Relaxed point defects in Ho2W3O12 (R-3c)

Each is one defect in a periodic cell, named by the atoms that it adds and removes. Nearby atoms may have rearranged, and its site needn't be the most stable one. Unless it was free, the lattice is the bulk crystal's, which may come from another functional.

One interstitial Cu atom (CuHo8O48W12, charge +1), loosely relaxed in r2SCAN:
69
Lattice="-9.9641 0 0 -4.982 -8.6292 0 -4.982 -2.8764 17.118" pbc="T T T"
Ho -5.005 -2.927 0.576
O -11.718 -6.2 0.738
O -8.772 -7.104 0.779
O -9.449 -4.093 0.762
O -3.802 -4.398 1.724
O -6.875 -3.199 1.749
O -4.362 -1.161 1.742
W -12.771 -5.822 2.122
W -8.624 -8.219 2.159
W -8.598 -3.4 2.159
O -13.833 -7.212 2.477
O -6.91 -8.453 2.598
O -9.349 -1.839 2.583
O -11.744 -5.464 3.534
O -8.764 -4.511 3.54
O -9.487 -7.54 3.561
Ho -14.963 -8.664 3.694
O -13.075 -8.867 4.864
Ho -9.979 -5.824 4.884
O -5.579 -6.973 5.051
O -10.797 -1.267 5.542
O -8.142 -6.152 6.119
O -10.577 -4.062 6.146
O -11.217 -7.114 6.213
W -12.17 -8.61 6.358
W -6.4 -6.282 6.461
O -6.098 -1.371 6.588
W -11.228 -2.522 6.713
O -5.715 -4.666 6.782
O -3.029 -2.649 6.823
O -13.314 -8.508 7.728
Ho -5.033 -2.827 7.801
O -6.128 -7.353 7.871
O -10.539 -2.157 8.392
O -9.327 -9.808 9.194
O -6.819 -3.035 9.157
Ho -14.886 -8.587 9.289
O -14.016 -4.195 9.285
Cu -10.789 -3.611 9.613
O -13.984 -6.853 10.349
O -16.784 -8.9 10.384
O -13.627 -9.906 10.555
W -8.581 -9.075 10.631
W -13.419 -5.184 10.611
O -11.585 -5.051 10.642
W -7.768 -2.822 10.637
O -8.98 -4.157 10.78
O -9.318 -7.479 10.945
O -8.867 -10.152 12.013
O -6.685 -2.819 12.036
O -14.096 -4.564 12.116
Ho -9.914 -5.729 12.166
O -11.231 -7.03 13.393
O -8.175 -6.042 13.469
O -10.559 -4.058 13.483
Ho -4.946 -2.886 13.471
O -10.72 -9.707 14.459
O -6.095 -4.378 14.636
O -13.062 -3.094 14.631
W -11.415 -8.105 14.82
W -7.171 -5.767 14.931
W -11.322 -3.341 14.93
O -15.53 -10.411 15.288
O -13.13 -8.276 15.251
O -16.173 -7.217 15.299
O -10.544 -7.4 16.195
O -8.238 -5.413 16.302
O -11.122 -4.439 16.307
Ho -14.948 -8.654 16.501

One interstitial Cu atom (CuHo8O48W12, charge +3), loosely relaxed in r2SCAN:
69
Lattice="-9.9641 0 0 -4.982 -8.6292 0 -4.982 -2.8764 17.118" pbc="T T T"
Ho -5.057 -2.906 0.583
O -8.783 -7.08 0.748
O -11.704 -6.185 0.735
O -9.485 -4.096 0.762
O -3.815 -4.397 1.687
O -6.923 -3.181 1.748
O -4.365 -1.133 1.718
W -8.638 -8.187 2.139
W -12.763 -5.798 2.115
W -8.646 -3.385 2.16
O -13.817 -7.185 2.515
O -6.928 -8.394 2.605
O -9.401 -1.829 2.587
O -9.519 -7.5 3.529
O -11.732 -5.412 3.521
O -8.801 -4.499 3.546
Ho -14.987 -8.647 3.695
O -13.102 -8.884 4.873
Ho -9.981 -5.822 4.901
O -5.597 -7.061 5.203
O -10.79 -1.306 5.551
O -11.248 -7.122 6.19
O -8.164 -6.181 6.167
O -10.582 -4.076 6.224
W -12.191 -8.617 6.354
W -6.443 -6.334 6.573
O -6.113 -1.372 6.581
W -11.16 -2.512 6.775
O -5.74 -4.723 6.889
O -2.948 -2.616 7.023
O -13.334 -8.501 7.742
Ho -5.068 -2.832 7.787
O -6.233 -7.388 8.028
O -10.339 -2.107 8.417
O -9.384 -9.745 9.179
O -6.826 -2.945 9.2
Ho -14.804 -8.508 9.305
O -14.098 -4.052 9.434
Cu -10.914 -3.004 10.031
O -13.88 -6.768 10.344
O -16.667 -9.716 10.362
O -13.529 -9.764 10.639
W -8.494 -9.259 10.62
W -13.491 -5.069 10.727
O -9.198 -3.948 10.669
W -7.798 -2.741 10.656
O -11.688 -4.651 10.828
O -8.839 -7.547 10.985
O -9.066 -10.259 11.945
Ho -9.838 -5.732 12.119
O -6.796 -2.926 12.092
O -14.292 -4.609 12.218
O -11.194 -7.022 13.247
O -8.152 -5.959 13.44
O -10.461 -4.108 13.484
Ho -5.03 -2.895 13.58
O -10.759 -9.653 14.448
O -13.013 -3.092 14.501
W -11.441 -8.033 14.731
O -6.115 -4.364 14.772
W -11.286 -3.341 14.879
W -7.203 -5.759 14.957
O -13.161 -8.18 15.15
O -15.507 -10.404 15.231
O -16.226 -7.227 15.298
O -10.598 -7.297 16.101
O -8.296 -5.443 16.309
O -11.135 -4.388 16.299
Ho -14.936 -8.638 16.451

One interstitial Cu atom (CuHo8O48W12, atomic moments summing to 0.8 μB), loosely relaxed in r2SCAN:
69
Lattice="-9.9641 0 0 -4.982 -8.6292 0 -4.982 -2.8764 17.118" pbc="T T T"
Ho -4.98 -2.912 0.615
O -9.421 -4.06 0.692
O -8.801 -7.084 0.773
O -11.704 -6.153 0.754
O -6.853 -3.2 1.748
O -3.809 -4.387 1.766
O -4.362 -1.134 1.774
W -8.589 -3.384 2.113
W -8.629 -8.177 2.171
W -12.756 -5.805 2.151
O -13.793 -7.209 2.475
O -9.323 -1.813 2.509
O -6.902 -8.383 2.553
O -8.789 -4.497 3.48
O -9.462 -7.475 3.571
O -11.742 -5.449 3.57
Ho -14.984 -8.691 3.701
O -13.072 -8.887 4.869
O -5.523 -6.928 5.009
Ho -9.969 -5.722 4.958
O -10.936 -1.286 5.272
O -8.095 -6.153 6.091
O -11.198 -7.116 6.198
O -10.351 -3.947 6.152
W -12.147 -8.615 6.35
W -6.353 -6.269 6.429
W -11.22 -2.435 6.64
O -6.079 -1.373 6.598
O -5.683 -4.652 6.762
O -3.051 -2.462 6.876
O -13.277 -8.505 7.728
O -6.083 -7.355 7.823
Ho -4.968 -2.825 7.797
O -10.619 -2.196 8.431
Ho -14.933 -8.721 9.197
O -6.8 -3.084 9.157
O -9.384 -9.845 9.299
O -14.017 -4.277 9.274
Cu -11.016 -3.65 9.566
O -14.04 -6.942 10.337
O -16.815 -8.85 10.374
O -13.672 -9.99 10.519
W -13.477 -5.277 10.619
W -7.742 -2.86 10.636
W -8.589 -9.09 10.689
O -11.637 -5.118 10.67
O -8.859 -4.248 10.869
O -9.364 -7.514 11.013
O -6.639 -2.736 12.021
O -8.778 -10.167 12.091
O -14.164 -4.624 12.118
Ho -9.945 -5.722 12.152
O -11.237 -7.041 13.423
O -8.216 -6.029 13.502
O -10.606 -4.067 13.494
Ho -4.939 -2.905 13.456
O -10.689 -9.711 14.479
O -6.11 -4.375 14.636
O -13.091 -3.129 14.685
W -11.399 -8.116 14.845
W -7.182 -5.766 14.938
W -11.343 -3.346 14.949
O -15.56 -10.404 15.277
O -13.118 -8.304 15.26
O -16.181 -7.225 15.267
O -10.542 -7.391 16.22
O -8.214 -5.42 16.337
O -11.098 -4.425 16.332
Ho -14.956 -8.647 16.496

One interstitial Cu atom (CuHo8O48W12, charge +2, atomic moments summing to 0.9 μB), loosely relaxed in r2SCAN:
69
Lattice="-9.9641 0 0 -4.982 -8.6292 0 -4.982 -2.8764 17.118" pbc="T T T"
Ho -5.014 -2.928 0.582
O -11.722 -6.191 0.741
O -8.772 -7.104 0.781
O -9.452 -4.093 0.771
O -3.805 -4.389 1.724
O -4.353 -1.167 1.726
O -6.88 -3.2 1.751
W -12.771 -5.808 2.124
W -8.621 -8.228 2.151
W -8.601 -3.402 2.167
O -13.831 -7.201 2.476
O -6.908 -8.455 2.594
O -9.348 -1.839 2.594
O -11.746 -5.451 3.54
O -9.489 -7.566 3.562
O -8.769 -4.513 3.551
Ho -14.955 -8.649 3.658
Ho -9.978 -5.856 4.846
O -13.089 -8.853 4.877
O -5.599 -6.984 5.066
O -10.76 -1.281 5.562
O -8.151 -6.137 6.133
O -11.237 -7.104 6.226
O -10.581 -4.08 6.163
W -12.182 -8.603 6.364
W -6.413 -6.286 6.47
O -6.104 -1.365 6.578
W -11.209 -2.535 6.705
O -5.71 -4.681 6.825
O -3.005 -2.654 6.81
O -13.33 -8.531 7.743
Ho -5.027 -2.808 7.754
O -6.158 -7.373 7.879
O -10.551 -2.255 8.455
O -9.332 -9.799 9.164
O -6.798 -3.014 9.172
Ho -14.9 -8.54 9.283
O -13.923 -4.129 9.302
Cu -10.691 -3.654 9.701
O -14.004 -6.818 10.335
O -16.779 -8.978 10.375
O -13.58 -9.871 10.543
W -8.59 -9.082 10.611
W -13.428 -5.165 10.63
W -7.772 -2.801 10.624
O -11.572 -5.019 10.672
O -9.101 -4.106 10.674
O -9.291 -7.469 10.926
O -8.924 -10.167 11.975
O -6.741 -2.891 12.041
O -14.129 -4.553 12.114
Ho -9.895 -5.778 12.238
O -11.251 -7.023 13.386
O -10.531 -4.037 13.441
O -8.139 -6.036 13.454
Ho -4.95 -2.871 13.518
O -10.743 -9.701 14.451
O -13.043 -3.092 14.594
O -6.087 -4.366 14.655
W -11.433 -8.1 14.824
W -7.155 -5.765 14.941
W -11.302 -3.337 14.903
O -15.52 -10.411 15.277
O -13.143 -8.271 15.252
O -16.158 -7.21 15.301
O -10.556 -7.401 16.189
O -8.24 -5.428 16.294
O -11.102 -4.447 16.265
Ho -14.954 -8.656 16.521

One interstitial Cu atom (CuHo16O96W24, charge -1), relaxed in r2SCAN:
137
Lattice="-9.9641 -5.7528 8.559 0 11.5055 8.559 -9.9641 5.7528 -8.559" pbc="T T T"
Ho -9.962 5.771 -4.913
O -11.149 4.422 -3.575
O -10.564 7.467 -3.567
O -8.23 5.457 -3.53
O -13.101 8.366 -2.463
O -10.612 1.794 -2.446
O -6.157 7.183 -2.449
W -11.351 8.21 -2.156
W -11.346 3.393 -2.136
W -7.185 5.774 -2.122
O -13.08 3.229 -1.787
O -6.163 4.343 -1.812
O -10.635 9.812 -1.847
O -10.52 4.16 -0.767
O -8.199 6.115 -0.704
O -11.088 7.171 -0.744
Ho -14.932 2.863 -0.609
Ho -4.988 2.892 -0.646
Ho -9.937 11.529 -0.637
O -13.996 1.193 0.456
O -3.836 1.519 0.723
O -16.739 2.582 0.716
O -6.739 2.577 0.726
O -4.384 4.564 0.723
Ho -9.99 5.801 0.677
O -8.786 10.192 0.741
O -11.694 11.191 0.74
O -9.363 13.218 0.731
O -14.462 4.555 0.769
O -4.309 -1.136 1.82
O -18.792 4.306 1.838
O -8.812 4.298 1.829
O -1.85 5.46 1.824
O -11.803 5.65 1.833
O -9.259 7.542 1.848
O -13.767 12.915 1.826
O -6.817 14.132 1.809
O -14.19 -1.115 1.922
W -3.59 0.464 2.132
W -13.52 0.564 2.07
W -17.762 2.882 2.136
Cu -12.111 2.886 2.052
W -7.78 2.881 2.137
W -3.592 5.289 2.139
W -12.736 11.497 2.15
W -8.556 13.944 2.138
W -13.527 5.188 2.159
W -8.546 9.142 2.156
O -11.781 0.153 2.381
O -1.848 0.29 2.443
O -8.792 1.449 2.443
O -18.788 1.453 2.423
O -14.216 6.847 2.418
O -4.307 6.889 2.454
O -6.801 8.969 2.467
O -13.746 10.07 2.465
O -9.285 15.536 2.455
O -4.381 1.196 3.546
O -14.417 1.265 3.452
O -3.834 4.233 3.549
Ho -9.996 -0.039 3.586
O -16.761 3.189 3.57
O -6.746 3.193 3.551
Ho -14.9 8.536 3.611
Ho -4.962 8.643 3.632
O -9.33 9.885 3.566
O -11.71 11.831 3.564
O -8.787 12.894 3.557
O -13.961 4.477 3.751
Ho -14.949 2.901 4.881
Ho -4.992 2.863 4.918
Ho -9.96 11.554 4.941
O -11.103 -1.403 5.004
O -8.209 -0.357 4.97
O -10.552 1.616 5.008
O -16.031 7.213 5.026
O -6.128 7.278 4.992
O -13.156 8.326 5.013
O -3.214 8.308 5.001
O -15.519 10.281 4.965
O -5.568 10.307 5.015
O -10.633 -4.046 6.109
O -6.176 1.412 6.075
O -13.098 2.535 6.066
O -5.641 4.628 6.089
O -11.099 10.059 6.102
O -1.167 10.053 6.104
O -18.062 11.166 6.083
O -8.105 11.225 6.112
O -15.64 4.585 6.233
W -11.351 -2.445 6.418
W -7.188 -0.026 6.387
W -11.36 2.372 6.394
W -6.362 6.224 6.405
W -12.122 8.636 6.422
W -2.188 8.632 6.417
W -6.363 11.04 6.427
W -16.298 11.065 6.361
W -16.299 6.218 6.477
O -15.649 12.705 6.579
O -13.097 -2.608 6.735
O -6.157 -1.433 6.709
O -10.63 3.972 6.71
O -8.103 6.041 6.721
O -11.101 7.208 6.734
O -1.162 7.215 6.732
O -5.64 12.635 6.742
O -18.057 6.104 6.771
O -10.563 -1.709 7.832
O -8.231 0.29 7.796
O -11.141 1.332 7.823
O -5.564 6.951 7.818
O -13.147 8.95 7.837
O -3.22 8.954 7.829
O -6.125 9.987 7.84
O -16.004 10.082 7.818
Ho -9.962 5.71 7.888
O -15.509 6.997 7.869
Ho -9.965 -0.01 9.178
Ho -4.965 8.618 9.201
Ho -14.894 8.739 9.233
O -8.79 4.368 9.271
O -11.706 5.432 9.273
O -9.33 7.378 9.265
O -9.287 1.728 10.373
O -13.753 7.187 10.37
O -6.801 8.287 10.37
W -8.555 3.32 10.689
W -12.734 5.766 10.686
W -8.547 8.117 10.678
O -6.816 3.133 11.015
O -13.759 4.343 11.007
O -9.261 9.716 10.99
O -9.358 4.052 12.096
O -11.695 6.073 12.097
O -8.783 7.068 12.094
Ho -9.933 5.733 13.474
